Relaxed point defects in W2SeS3 (P-6m2)

Each is one defect in a periodic cell, named by the atoms that it adds and removes. Nearby atoms may have rearranged, and its site needn't be the most stable one. Unless it was free, the lattice is the bulk crystal's, which may come from another functional.

One Se vacancy (S114Se37W76, charge -2), relaxed in r2SCAN+rVV10:
227
Lattice="11.2017 8.3151 0 -1.6002 13.8585 0 4.8007 -2.7717 25.3208" pbc="T T T"
W 4.785 4.598 0.026
W -0.003 7.386 0.036
W 3.196 7.39 0.032
W 6.398 7.383 0.032
W 1.589 10.179 0.026
W 4.801 10.163 0.032
W 8.021 10.159 0.023
W 6.394 12.933 0.032
W 9.606 12.915 0.027
W 4.773 15.705 0.029
W 7.998 15.707 0.044
W 6.4 18.477 0.033
W 9.61 18.496 0.03
Se 0.045 3.593 1.683
Se 3.141 3.588 1.681
Se 1.599 6.431 1.717
Se 4.79 6.448 1.732
Se 8.033 6.484 1.715
Se 0 9.249 1.733
Se 6.418 9.236 1.729
Se 9.714 9.246 1.685
Se 3.19 9.251 1.731
Se 4.772 12.023 1.719
Se 8.004 12 1.729
Se 1.544 12.101 1.686
Se 3.085 14.778 1.688
Se 6.376 14.782 1.735
Se 9.607 14.762 1.737
Se 4.787 17.55 1.733
Se 8.01 17.574 1.738
Se 9.669 20.428 1.684
S 3.198 1.845 4.893
S 1.603 4.618 4.889
S 4.801 4.619 4.888
S 3.204 7.392 4.888
S 6.405 7.392 4.887
S 9.606 7.393 4.888
S 1.603 10.167 4.887
S 4.804 10.164 4.887
S 8.007 10.162 4.887
S 11.208 10.161 4.891
S 0.003 12.94 4.892
S 3.201 12.937 4.888
S 6.403 12.934 4.887
S 9.606 12.933 4.888
S 4.801 15.706 4.888
S 8.004 15.707 4.888
S 11.205 15.708 4.887
S 6.404 18.479 4.888
S 9.606 18.482 4.889
W 3.203 3.695 6.442
W 6.404 3.696 6.44
W 1.604 6.468 6.44
W 4.805 6.468 6.44
W 8.006 6.469 6.441
W 3.204 9.241 6.44
W 6.406 9.24 6.44
W 9.606 9.239 6.443
W 1.605 12.013 6.443
W 4.803 12.011 6.44
W 8.004 12.01 6.44
W 11.205 12.01 6.442
W 3.203 14.783 6.443
W 6.403 14.782 6.439
W 9.606 14.783 6.44
W 8.005 17.556 6.44
W 11.206 17.556 6.44
W 9.606 20.328 6.444
W 1.602 0.923 6.45
S 3.204 1.849 7.998
S 1.603 4.621 7.994
S 4.803 4.621 7.993
S 8.004 4.621 7.993
S 3.204 7.392 7.992
S 6.404 7.393 7.993
S 9.603 7.392 7.996
S 1.603 10.164 7.994
S 4.804 10.163 7.993
S 8.003 10.164 7.995
S 11.202 10.165 7.999
S 0.003 12.933 7.999
S 3.204 12.936 7.996
S 6.403 12.935 7.993
S 9.603 12.935 7.993
S 4.804 15.707 7.994
S 8.004 15.707 7.991
S 11.205 15.708 7.992
S 9.604 18.479 7.994
S 4.799 0.922 11.106
S 3.199 3.694 11.107
S 6.399 3.694 11.107
S 1.599 6.466 11.107
S 4.799 6.466 11.107
S 8 6.466 11.106
S 11.2 6.466 11.106
S 3.199 9.238 11.107
S 6.399 9.238 11.106
S 9.599 9.238 11.106
S 12.8 9.238 11.106
S 1.599 12.009 11.106
S 4.799 12.009 11.106
S 7.999 12.009 11.106
S 11.2 12.009 11.106
S 6.399 14.781 11.107
S 9.6 14.781 11.107
S 8 17.553 11.107
S 11.2 17.553 11.107
W 3.198 1.846 12.659
W 6.398 1.846 12.66
W 4.798 4.618 12.66
W 7.999 4.619 12.66
W 3.198 7.391 12.66
W 6.399 7.391 12.66
W 9.599 7.391 12.659
W 12.8 7.39 12.659
W 1.598 10.163 12.66
W 4.799 10.162 12.66
W 7.999 10.162 12.659
W 11.198 10.161 12.659
W 3.198 12.933 12.66
W 6.398 12.933 12.66
W 9.599 12.933 12.659
W 12.799 12.933 12.659
W 7.999 15.705 12.66
W 11.2 15.705 12.66
W 9.599 18.478 12.66
S 4.799 0.922 14.213
S 3.198 3.694 14.212
S 6.399 3.694 14.213
S 9.6 3.695 14.212
S 4.799 6.467 14.212
S 8 6.466 14.213
S 11.2 6.467 14.212
S 3.199 9.238 14.213
S 6.4 9.238 14.213
S 9.599 9.238 14.213
S 12.8 9.238 14.212
S 1.598 12.01 14.213
S 4.799 12.01 14.213
S 7.999 12.009 14.213
S 11.2 12.009 14.212
S 6.399 14.781 14.213
S 9.6 14.781 14.212
S 12.8 14.781 14.212
S 11.2 17.553 14.213
S 3.201 1.849 17.326
S 6.402 1.85 17.325
S 4.802 4.621 17.327
S 8.003 4.621 17.327
S 11.203 4.621 17.326
S 3.202 7.391 17.326
S 6.403 7.391 17.326
S 9.603 7.391 17.326
S 12.802 7.392 17.326
S 4.803 10.162 17.323
S 8.004 10.163 17.324
S 11.203 10.163 17.326
S 3.201 12.935 17.322
S 6.403 12.935 17.324
S 9.604 12.935 17.325
S 12.803 12.935 17.328
S 8.004 15.708 17.325
S 11.204 15.707 17.327
S 12.803 18.479 17.324
W 4.802 0.924 18.877
W 3.203 3.696 18.88
W 6.403 3.697 18.879
W 9.604 3.697 18.88
W 4.804 6.469 18.88
W 8.005 6.469 18.88
W 11.203 6.468 18.88
W 14.404 6.468 18.877
W 3.203 9.24 18.877
W 6.405 9.24 18.878
W 9.603 9.239 18.879
W 12.804 9.24 18.879
W 4.802 12.01 18.876
W 8.005 12.011 18.876
W 11.203 12.011 18.88
W 6.404 14.784 18.876
W 9.604 14.783 18.879
W 12.804 14.783 18.88
W 11.203 17.555 18.879
S 4.8 -0.922 20.427
S 6.403 1.848 20.431
S 4.802 4.621 20.433
S 8.003 4.62 20.434
S 11.203 4.62 20.433
S 3.202 7.393 20.432
S 6.403 7.393 20.433
S 9.603 7.392 20.434
S 12.803 7.392 20.432
S 4.802 10.163 20.428
S 8.003 10.164 20.431
S 11.203 10.163 20.433
S 14.403 10.163 20.433
S 6.404 12.936 20.426
S 9.602 12.935 20.432
S 12.803 12.935 20.433
S 8.002 15.707 20.432
S 11.203 15.707 20.433
S 12.803 18.479 20.43
Se 4.794 12.01 23.449
Se 4.786 0.911 23.606
Se 8.004 0.899 23.617
Se 6.397 3.694 23.646
Se 12.802 3.692 23.647
Se 14.408 6.485 23.607
Se 3.227 9.239 23.618
Se 6.381 9.237 23.61
Se 9.603 9.235 23.642
Se 12.798 9.238 23.649
Se 7.986 12.025 23.614
Se 9.595 3.686 23.652
Se 4.796 6.466 23.654
Se 7.997 6.469 23.653
Se 11.204 6.462 23.653
Se 11.196 12.015 23.659
Se 14.395 12.007 23.659
Se 9.596 14.781 23.653
Se 12.805 14.782 23.659
W 4.892 -0.978 25.24
W 4.815 10.286 25.247
W 6.393 1.813 25.315
W 14.432 4.642 25.315
W 7.977 10.172 25.315
W 6.291 12.858 25.25

One S vacancy (S113Se38W76, charge -2), loosely relaxed in r2SCAN+rVV10:
227
Lattice="11.2017 8.3151 0 -1.6002 13.8585 0 4.8007 -2.7717 25.3208" pbc="T T T"
W 1.601 4.618 0
W 4.798 4.619 0.002
W -0.001 7.391 0.003
W 3.2 7.39 0.003
W 6.399 7.39 0.002
W 9.601 7.393 0.002
W 1.599 10.163 0.004
W 4.8 10.163 0.004
W 8.002 10.163 0.003
W -0.002 12.936 0.002
W 3.2 12.935 0.003
W 6.401 12.934 0.004
W 9.601 12.933 0.002
W 1.599 15.708 0.001
W 4.8 15.707 0.004
W 8.001 15.706 0.004
W 6.4 18.478 0.003
W 9.6 18.478 0.004
Se 1.595 0.927 1.702
Se 0 3.691 1.702
Se 3.198 3.695 1.704
Se 1.599 6.465 1.705
Se 4.799 6.466 1.705
Se 8 6.468 1.705
Se -0.002 9.238 1.707
Se 3.199 9.238 1.705
Se 6.401 9.238 1.706
Se 9.606 9.242 1.704
Se 1.597 12.013 1.705
Se 4.799 12.011 1.706
Se 8.002 12.009 1.707
Se 3.197 14.784 1.706
Se 6.4 14.782 1.707
Se 9.601 14.779 1.706
Se 4.799 17.555 1.705
Se 8 17.554 1.706
Se 9.6 20.328 1.706
S 3.147 1.887 4.865
S 1.605 4.552 4.866
S 4.803 4.623 4.872
S 3.201 7.388 4.859
S 6.414 7.399 4.877
S 9.63 7.466 4.902
S 8.086 10.146 4.905
S 1.592 10.187 4.854
S 4.817 10.169 4.86
S 9.676 12.841 4.904
S 3.195 12.949 4.859
S 6.43 12.922 4.872
S -0.046 13.052 4.904
S 4.801 15.712 4.86
S 8.018 15.691 4.858
S 11.205 15.695 4.857
S 6.418 18.489 4.866
S 9.605 18.507 4.873
W 3.21 3.7 6.439
W 6.41 3.7 6.413
W 1.602 6.453 6.407
W 4.804 6.472 6.416
W 8.013 6.474 6.429
W 3.197 9.249 6.402
W 6.411 9.244 6.427
W 1.589 12.039 6.411
W 4.804 12.017 6.409
W 8.023 11.983 6.437
W 3.191 14.795 6.409
W 6.409 14.78 6.408
W 9.62 14.761 6.413
W 8.014 17.548 6.412
W 11.205 17.556 6.404
W 9.586 20.356 6.437
W 1.558 1.061 6.457
W 9.612 9.238 6.534
W 11.292 11.908 6.457
S 3.202 1.845 7.99
S 1.597 4.623 7.988
S 4.819 4.63 7.976
S 8.013 4.614 7.965
S 3.195 7.399 7.953
S 6.401 7.394 7.971
S 9.593 7.375 8.014
S 1.597 10.18 7.951
S 4.794 10.169 7.959
S 7.984 10.161 8.012
S 3.197 12.946 7.952
S 6.409 12.936 7.963
S 9.645 12.912 7.969
S 0.001 12.987 7.966
S 4.805 15.707 7.956
S 8.017 15.693 7.958
S 11.209 15.702 7.952
S 9.612 18.48 7.962
S 11.189 10.157 8.063
S 4.8 0.923 11.102
S 3.199 3.695 11.102
S 6.399 3.695 11.102
S 1.598 6.466 11.102
S 4.798 6.466 11.102
S 7.998 6.466 11.104
S 11.2 6.466 11.103
S 3.198 9.238 11.102
S 6.398 9.236 11.103
S 9.6 9.238 11.105
S 12.801 9.238 11.103
S 1.597 12.01 11.102
S 4.798 12.009 11.103
S 8 12.01 11.103
S 11.201 12.01 11.104
S 6.399 14.781 11.101
S 9.6 14.781 11.101
S 7.999 17.552 11.102
S 11.2 17.552 11.101
W 3.199 1.849 12.656
W 6.4 1.848 12.655
W 4.798 4.619 12.656
W 7.999 4.618 12.655
W 3.198 7.391 12.655
W 6.397 7.389 12.656
W 9.6 7.39 12.655
W 12.8 7.391 12.656
W 1.598 10.162 12.654
W 4.798 10.162 12.655
W 7.999 10.163 12.656
W 11.201 10.163 12.655
W 3.198 12.934 12.655
W 6.399 12.935 12.655
W 9.6 12.935 12.656
W 12.801 12.934 12.655
W 7.999 15.706 12.654
W 11.2 15.705 12.655
W 9.599 18.477 12.655
S 4.799 0.923 14.206
S 3.198 3.694 14.208
S 6.399 3.695 14.207
S 9.599 3.694 14.206
S 4.797 6.465 14.208
S 7.999 6.465 14.207
S 11.199 6.465 14.207
S 3.198 9.238 14.206
S 6.398 9.238 14.207
S 9.6 9.238 14.206
S 12.801 9.238 14.208
S 1.598 12.009 14.206
S 4.798 12.009 14.206
S 7.999 12.01 14.207
S 11.201 12.01 14.208
S 6.399 14.782 14.207
S 9.6 14.781 14.207
S 12.8 14.781 14.207
S 11.2 17.553 14.206
S 3.203 1.849 17.326
S 6.403 1.849 17.325
S 4.802 4.62 17.325
S 8.003 4.62 17.325
S 11.203 4.62 17.326
S 3.202 7.392 17.325
S 6.403 7.391 17.326
S 9.604 7.392 17.326
S 12.804 7.392 17.326
S 4.802 10.164 17.326
S 8.003 10.164 17.326
S 11.204 10.164 17.325
S 3.203 12.936 17.326
S 6.403 12.936 17.325
S 9.604 12.936 17.325
S 12.804 12.936 17.325
S 8.003 15.707 17.325
S 11.204 15.707 17.325
S 12.803 18.479 17.326
W 4.803 0.925 18.878
W 3.202 3.696 18.878
W 6.403 3.696 18.878
W 9.603 3.695 18.878
W 4.802 6.467 18.877
W 8.003 6.467 18.877
W 11.203 6.468 18.878
W 14.404 6.468 18.878
W 3.202 9.239 18.878
W 6.403 9.239 18.877
W 9.604 9.24 18.878
W 12.804 9.24 18.878
W 4.804 12.012 18.878
W 8.003 12.012 18.878
W 11.204 12.012 18.878
W 6.403 14.783 18.878
W 9.603 14.783 18.878
W 12.804 14.782 18.878
W 11.203 17.554 18.878
S 4.803 -0.923 20.43
S 6.403 1.849 20.431
S 4.802 4.62 20.43
S 8.002 4.62 20.431
S 11.203 4.62 20.43
S 3.202 7.392 20.43
S 6.403 7.392 20.429
S 9.603 7.392 20.43
S 12.804 7.392 20.43
S 4.803 10.164 20.43
S 8.003 10.164 20.429
S 11.204 10.164 20.43
S 14.404 10.164 20.43
S 6.403 12.936 20.431
S 9.604 12.936 20.431
S 12.804 12.936 20.431
S 8.003 15.707 20.431
S 11.204 15.707 20.43
S 12.803 18.479 20.43
Se 4.8 0.926 23.618
Se 8.001 0.924 23.618
Se 6.4 3.696 23.621
Se 9.6 3.695 23.621
Se 12.801 3.695 23.622
Se 4.799 6.467 23.623
Se 8 6.467 23.623
Se 11.2 6.467 23.623
Se 14.399 6.466 23.619
Se 3.198 9.238 23.622
Se 6.4 9.239 23.623
Se 9.6 9.238 23.623
Se 12.8 9.239 23.622
Se 4.802 12.009 23.618
Se 8.001 12.011 23.622
Se 11.201 12.01 23.623
Se 14.401 12.011 23.623
Se 9.601 14.782 23.622
Se 12.8 14.782 23.623
W 4.801 -0.924 25.315
